Cd3Al2S5Se (R3)

This crystal was derived from Zn3Al2S5Se (R3; itself a constructed crystal) by replacing Zn by Cd.

How was it computed?
Structure relaxed by HSE06 in the program VASP. Relaxed separately: r2SCAN (VASP) and the machine-learned potential SevenNet-l3i5.

Computing times, on virtual CPUs of a shared Intel Xeon server
Method | k-points | One run
HSE06 (VASP) | 3×3×3 | not given
r2SCAN (VASP) | 5×5×5 | not given
SCAN (GPAW) | 5×5×5 | 6.2 min on 4 CPUs
r2SCANh (VASP) | 3×3×3 | not given
SevenNet-l3i5 | n/a | under 1 s on 1 CPU
One run is the wall time to compute the 11-atom cell from scratch, at fixed geometry with those k-points, plus any analysis of its bands, orbitals and charges, which differs between methods. Semilocal runs correct the energies, forces and stresses of HSE06 (VASP) for a coarse k-mesh, and a single run's time leaves them out.

The formation energy's elemental references include the S8 molecule. The HSE06 k-mesh is coarse, which can put its gap about 0.05 eV off.

Where are the atoms?
data_Cd3Al2S5Se
_symmetry_space_group_name_H-M 'R3'
_symmetry_Int_Tables_number 146
_cell_length_a 7.075
_cell_length_b 7.075
_cell_length_c 19.022
_cell_angle_alpha 90
_cell_angle_beta 90
_cell_angle_gamma 120
loop_
_atom_site_label
_atom_site_fract_x
_atom_site_fract_y
_atom_site_fract_z
Al1 0 0 0.1706
Al2 0 0 0.5062
S1 0 0 0.2883
S2 0 0 0.6258
S3 0.073 0.334 0.1313
Cd1 0.3551 0.0269 0.3323
Se1 0 0 0.9288

What does the calculation predict?
Band gap (eV): HSE06 gives 2.99, r2SCAN gives 2.49
Formation energy (eV/atom): HSE06 gives −0.921, r2SCAN gives −0.977, SevenNet-l3i5 gives −0.812
Volume per atom (Å³): HSE06 gives 24.99, r2SCAN gives 24.85, SevenNet-l3i5 gives 25.58
Bulk modulus (GPa): SevenNet-l3i5 gives 38
Harmonic-mean electron mass (m_e): r2SCAN gives 0.248

In HSE06 the conduction edge is mainly S s and Cd s. AK13 in the program VASP disagrees on the harmonic-mean electron mass, giving 0.418 m_e.

What is known of its stability?
At 0 K, SevenNet-l3i5 finds no imaginary vibration at the zone centre.